Orthorhombic MoPd7Rh from first principles

MoPd7Rh was built from MoPd8 (I4/mmm; itself a constructed crystal) by replacing 12.5% of the Pd by Rh in an ordered pattern.

How was it computed?
r2SCAN: meta-GGA DFT (our DFT code), gave the structure
HSE06: hybrid DFT (our DFT code), at the r2SCAN geometry
PBEsol: plane-wave DFT (our DFT code), relaxed for itself
MACE-MPA-0: machine-learned potential, relaxed for itself

Computing times, on virtual CPUs of a shared AMD EPYC server
Method | k-points | One run
r2SCAN (our DFT code) | 9×9×9 | 4.1 min on 1 CPU
r2SCAN (GPAW) | 9×9×9 | not given
PBEsol (our DFT code) | 9×9×9 | 2.4 min on 1 CPU
r2SCAN-L (VASP) | 9×9×9 | not given
HSE06 (our DFT code) | 9×9×9 | 92 s on 16 CPUs
MACE-MPA-0 | n/a | under 1 s on 1 CPU
One run is the wall time to compute the 9-atom cell from scratch, at fixed geometry with those k-points, plus any analysis of its bands, orbitals and charges, which differs between methods.

HSE06 tends to make a metal's bands too wide and its moments too large, so a GGA is often nearer to measurement. The density of states is a broadened average over interpolated bands, and can be 20% or more from the value at the Fermi level itself.

Where are the atoms?
The crystal is orthorhombic (Fmm2). Its primitive cell in extended XYZ format, in Å:
9
Lattice="-4.1561 4.1561 1.9294 4.1561 -4.1561 1.9294 4.1422 4.1422 -1.9294" pbc="T T T"
Mo 4.069 4.069 1.929
Rh 2.851 2.851 0
Pd 1.356 1.356 1.929
Pd 1.368 -1.352 1.929
Pd -1.352 1.368 1.929
Pd 2.725 0.016 0
Pd 1.401 4.134 1.929
Pd 0.016 2.725 0
Pd 4.134 1.401 1.929

What does the calculation predict?
Method | Formation energy (eV/atom) | Volume per atom (Å³) | Bulk modulus (GPa) | Density of states within 0.4 eV of E_F (states/eV per atom)
r2SCAN | −0.092 | 14.76 | n/a | 0.94
HSE06 | n/a | n/a | n/a | 0.67
PBEsol | −0.108 | 14.44 | n/a | 0.97
MACE-MPA-0 | −0.079 | 15.24 | 180 | n/a

It has no band gap in r2SCAN, and the states at the Fermi level are mainly Pd d. It has none in HSE06 either.

What is known of its stability?
At 0 K, MACE-MPA-0 finds no imaginary vibration in a supercell of 72 atoms. Its r2SCAN energy of mixing from MoPd8 and MoRh8 in the I4/mmm structure is +13 meV/atom.